Relaxed surfaces of NbCoSi (Pnma)

Miller indices refer to the conventional cell with roughly a = 6.3 Å, b = 3.6 Å, c = 7.1 Å. A slab's termination, or an adsorbate's site, needn't be the most stable one. Unless it was free, the lattice is the bulk crystal's, which may come from another functional.

A (210) slab (16 Co, 16 Nb and 16 Si atoms), relaxed in RPBE:
48
Lattice="7.0968 0 0 0 9.6669 0 0 0 23.3703" pbc="T T F"
Si 6.239 2.414 7.35
Si 4.406 7.247 7.35
Nb 4.901 4.704 7.753
Nb 5.744 9.538 7.753
Co 4.037 1.908 8.121
Co 6.609 6.742 8.121
Co 0.407 4.192 8.253
Co 3.142 9.026 8.253
Nb 1.312 1.451 8.645
Si 2.672 3.693 8.618
Nb 2.236 6.284 8.645
Si 0.876 8.526 8.618
Si 4.368 0.423 9.857
Si 6.277 5.257 9.857
Nb 5.822 2.643 10.008
Nb 4.823 7.477 10.008
Co 3.992 4.69 10.383
Co 6.653 9.524 10.383
Co 3.077 2.187 10.558
Co 0.471 7.02 10.558
Nb 1.315 4.185 10.947
Nb 2.233 9.018 10.947
Si 0.823 1.598 11.218
Si 2.726 6.432 11.218
Si 4.371 3.235 12.153
Si 6.274 8.069 12.153
Nb 4.864 0.648 12.423
Nb 5.782 5.482 12.423
Co 6.625 2.647 12.813
Co 4.02 7.48 12.813
Co 0.443 0.143 12.988
Co 3.105 4.976 12.988
Nb 2.273 2.19 13.362
Nb 1.275 7.023 13.362
Si 0.82 4.41 13.513
Si 2.729 9.244 13.513
Nb 4.861 3.383 14.726
Nb 5.785 8.216 14.726
Si 6.22 1.141 14.752
Si 4.425 5.974 14.752
Co 3.955 0.641 15.117
Co 6.69 5.475 15.117
Co 0.488 2.925 15.25
Co 3.06 7.758 15.25
Nb 1.353 0.129 15.617
Nb 2.195 4.963 15.617
Si 2.69 2.42 16.021
Si 0.858 7.253 16.021

A (210) slab with N added as an adsorbate (16 Co, 1 N, 16 Nb and 16 Si atoms), relaxed in RPBE with the first 28 atoms held:
49
Lattice="7.0968 0 0 0 9.6669 0 0 0 23.3703" pbc="T T F"
Si 6.239 2.414 6.1
Si 4.406 7.247 6.1
Nb 4.901 4.704 6.503
Nb 5.744 9.538 6.503
Co 4.037 1.908 6.871
Co 6.609 6.742 6.871
Co 0.407 4.192 7.003
Co 3.142 9.026 7.003
Nb 1.312 1.451 7.395
Si 2.672 3.693 7.368
Nb 2.236 6.284 7.395
Si 0.876 8.526 7.368
Si 4.368 0.423 8.607
Si 6.277 5.257 8.607
Nb 5.822 2.643 8.758
Nb 4.823 7.477 8.758
Co 3.992 4.69 9.133
Co 6.653 9.524 9.133
Co 3.077 2.187 9.308
Co 0.471 7.02 9.308
Nb 1.315 4.185 9.697
Nb 2.233 9.018 9.697
Si 0.823 1.598 9.968
Si 2.726 6.432 9.968
Si 4.371 3.235 10.903
Si 6.274 8.069 10.903
Nb 4.864 0.648 11.173
Nb 5.782 5.482 11.173
Co 6.636 2.663 11.548
Co 4.018 7.485 11.549
Co 0.442 0.124 11.749
Co 3.119 4.978 11.742
Nb 2.275 2.194 12.108
Nb 1.287 7.025 12.104
Si 0.841 4.415 12.247
Si 2.727 9.252 12.273
Si 6.225 1.222 13.4
Nb 4.835 3.412 13.482
Si 4.449 6.022 13.493
Nb 5.827 8.282 13.623
Co 3.98 0.66 13.849
Co 6.701 5.419 13.837
Co 0.515 2.929 13.995
Co 3.034 7.765 13.994
Nb 2.265 4.888 14.348
Nb 1.288 0.119 14.411
Si 2.705 2.382 14.784
Si 0.937 7.062 14.815
N 7.067 8.498 15.242

A (210) slab with N added as an adsorbate (16 Co, 1 N, 16 Nb and 16 Si atoms), relaxed in RPBE with the first 28 atoms held:
49
Lattice="7.0968 0 0 0 9.6669 0 0 0 23.3703" pbc="T T F"
Si 6.239 2.414 6.1
Si 4.406 7.247 6.1
Nb 4.901 4.704 6.503
Nb 5.744 9.538 6.503
Co 4.037 1.908 6.871
Co 6.609 6.742 6.871
Co 0.407 4.192 7.003
Co 3.142 9.026 7.003
Nb 1.312 1.451 7.395
Si 2.672 3.693 7.368
Nb 2.236 6.284 7.395
Si 0.876 8.526 7.368
Si 4.368 0.423 8.607
Si 6.277 5.257 8.607
Nb 5.822 2.643 8.758
Nb 4.823 7.477 8.758
Co 3.992 4.69 9.133
Co 6.653 9.524 9.133
Co 3.077 2.187 9.308
Co 0.471 7.02 9.308
Nb 1.315 4.185 9.697
Nb 2.233 9.018 9.697
Si 0.823 1.598 9.968
Si 2.726 6.432 9.968
Si 4.371 3.235 10.903
Si 6.274 8.069 10.903
Nb 4.864 0.648 11.173
Nb 5.782 5.482 11.173
Co 6.631 2.657 11.558
Co 4.013 7.5 11.573
Co 0.424 0.134 11.743
Co 3.116 4.981 11.728
Nb 2.268 2.201 12.107
Nb 1.288 7.012 12.102
Si 0.83 4.419 12.254
Si 2.705 9.259 12.266
Si 6.238 1.204 13.451
Nb 4.851 3.405 13.481
Si 4.407 5.98 13.46
Nb 5.835 8.244 13.599
Co 6.683 5.487 13.838
Co 3.953 0.624 13.962
Co 0.5 2.957 14.008
Co 3.155 7.844 14.104
Nb 1.297 0.16 14.366
Nb 2.199 4.95 14.367
Si 2.687 2.427 14.771
Si 0.924 7.235 14.773
N 4.459 8.826 14.892

A (112) slab (16 Co, 16 Nb and 16 Si atoms), relaxed in RPBE:
48
Lattice="7.2729 0 0 -3.5555 9.5193 0 0 0 23.1289" pbc="T T F"
Si 2.023 4.764 7.45
Si -0.791 7.19 7.39
Co 0.526 9.067 7.669
Nb 4.055 6.411 7.865
Nb 6.022 1.678 8.009
Co 1.42 2.677 8.073
Co 4.083 3.823 8.135
Si 3.437 1.637 8.346
Nb -0.55 4.683 8.323
Si 2.707 8.622 8.35
Nb -2.068 9.335 8.408
Co 1.286 6.722 8.474
Co -1.147 6.998 9.737
Si 0.16 2.68 9.92
Si 4.746 5.161 9.973
Nb 2.215 4.353 10.117
Nb 0.674 9.099 10.077
Co 6.981 0.464 10.326
Co 2.193 1.612 10.389
Nb 4.867 2.532 10.552
Nb 3.349 7.292 10.616
Si 0.847 6.53 10.798
Co -0.522 4.677 10.988
Si -1.851 8.946 10.979
Co 4.24 4.843 12.141
Si 5.568 0.573 12.15
Si 2.871 2.989 12.331
Nb 0.368 2.228 12.512
Nb -1.149 6.987 12.577
Co 1.524 7.907 12.74
Co -3.263 9.055 12.803
Nb 1.502 5.166 13.012
Nb 3.043 0.42 13.052
Si -1.028 4.358 13.156
Si 3.558 6.839 13.209
Co 4.864 2.521 13.392
Nb 5.785 0.184 14.721
Co 2.431 2.797 14.654
Si 1.011 0.898 14.778
Nb 4.267 4.836 14.806
Si 0.28 7.883 14.783
Co -0.365 5.696 14.993
Co 2.297 6.842 15.056
Nb -2.305 7.841 15.12
Nb -0.337 3.109 15.263
Co 3.191 0.452 15.459
Si 4.508 2.329 15.739
Si 1.694 4.755 15.679

A (112) slab with N added as an adsorbate (16 Co, 1 N, 16 Nb and 16 Si atoms), relaxed in RPBE with the first 27 atoms held:
49
Lattice="7.2729 0 0 -3.5555 9.5193 0 0 0 23.1289" pbc="T T F"
Si -0.791 7.19 6.14
Si 2.023 4.764 6.2
Co 0.526 9.067 6.419
Nb 4.055 6.411 6.615
Nb 6.022 1.678 6.759
Co 1.42 2.677 6.823
Co 4.083 3.823 6.885
Si 3.437 1.637 7.096
Nb -0.55 4.683 7.073
Si 2.707 8.622 7.1
Co 1.286 6.722 7.224
Nb -2.068 9.335 7.158
Co -1.147 6.998 8.487
Si 0.16 2.68 8.67
Si 4.746 5.161 8.723
Nb 0.674 9.099 8.827
Nb 2.215 4.353 8.867
Co 6.981 0.464 9.076
Co 2.193 1.612 9.139
Nb 4.867 2.532 9.302
Nb 3.349 7.292 9.366
Si 0.847 6.53 9.548
Co -0.522 4.677 9.738
Si -1.851 8.946 9.729
Si 5.568 0.573 10.9
Co 4.24 4.843 10.891
Si 2.871 2.989 11.081
Nb 0.358 2.227 11.264
Nb -1.154 6.958 11.288
Co 1.54 7.91 11.451
Co -3.268 9.047 11.529
Nb 1.501 5.162 11.749
Nb 3.04 0.421 11.79
Si -1.036 4.363 11.94
Si 3.565 6.84 11.999
Co 4.864 2.507 12.131
Co 2.395 2.764 13.39
Si 0.275 7.897 13.438
Nb 5.81 0.146 13.451
Si 1.014 0.87 13.512
Nb 4.247 4.805 13.664
Co -0.375 5.729 13.817
Co 2.2 6.806 13.775
Nb -0.344 3.036 14.016
Nb -2.269 7.77 13.977
Co 3.155 0.406 14.216
Si 1.648 4.703 14.407
Si 4.484 2.247 14.452
N -2.001 6.015 14.804

A (112) slab with N added as an adsorbate (16 Co, 1 N, 16 Nb and 16 Si atoms), relaxed in RPBE with the first 27 atoms held:
49
Lattice="7.2729 0 0 -3.5555 9.5193 0 0 0 23.1289" pbc="T T F"
Si -0.791 7.19 6.14
Si 2.023 4.764 6.2
Co 0.526 9.067 6.419
Nb 4.055 6.411 6.615
Nb 6.022 1.678 6.759
Co 1.42 2.677 6.823
Co 4.083 3.823 6.885
Si 3.437 1.637 7.096
Nb -0.55 4.683 7.073
Si 2.707 8.622 7.1
Co 1.286 6.722 7.224
Nb -2.068 9.335 7.158
Co -1.147 6.998 8.487
Si 0.16 2.68 8.67
Si 4.746 5.161 8.723
Nb 0.674 9.099 8.827
Nb 2.215 4.353 8.867
Co 6.981 0.464 9.076
Co 2.193 1.612 9.139
Nb 4.867 2.532 9.302
Nb 3.349 7.292 9.366
Si 0.847 6.53 9.548
Co -0.522 4.677 9.738
Si -1.851 8.946 9.729
Si 5.568 0.573 10.9
Co 4.24 4.843 10.891
Si 2.871 2.989 11.081
Nb 0.366 2.224 11.258
Nb -1.162 6.961 11.316
Co 1.534 7.903 11.49
Co -3.263 9.058 11.549
Nb 3.045 0.414 11.802
Nb 1.498 5.156 11.754
Si -1.045 4.341 11.909
Si 3.541 6.842 11.949
Co 4.861 2.504 12.138
Co 2.443 2.79 13.393
Nb 5.807 0.194 13.458
Si 1.029 0.934 13.531
Si 0.284 7.891 13.502
Nb 4.284 4.869 13.667
Co -0.286 5.705 13.678
Co 2.327 6.795 13.899
Nb -2.354 7.862 13.945
Nb -0.39 3.061 14.026
Co 3.183 0.434 14.222
Si 1.607 4.662 14.382
Si 4.481 2.296 14.485
N 4.01 6.448 14.884
